Relaxed surfaces of Ti3Fe2Mg2 (I4/mmm)

Miller indices refer to the conventional cell with roughly a = 3.0 Å, c = 25.8 Å. A slab's termination, or an adsorbate's site, needn't be the most stable one. Unless it was free, the lattice is the bulk crystal's, which may come from another functional.

A (001) slab (2 Fe, 2 Mg and 3 Ti atoms, net moment 0.5 μB), relaxed in r2SCAN:
7
Lattice="2.9934 0 0 0 2.9934 0 0 0 25.2811" pbc="T T F"
Mg 0 0 7.504
Ti 1.497 1.497 9.723
Fe 0 0 11.105
Ti 1.497 1.497 12.641
Fe 0 0 14.176
Ti 1.497 1.497 15.558
Mg 0 0 17.777
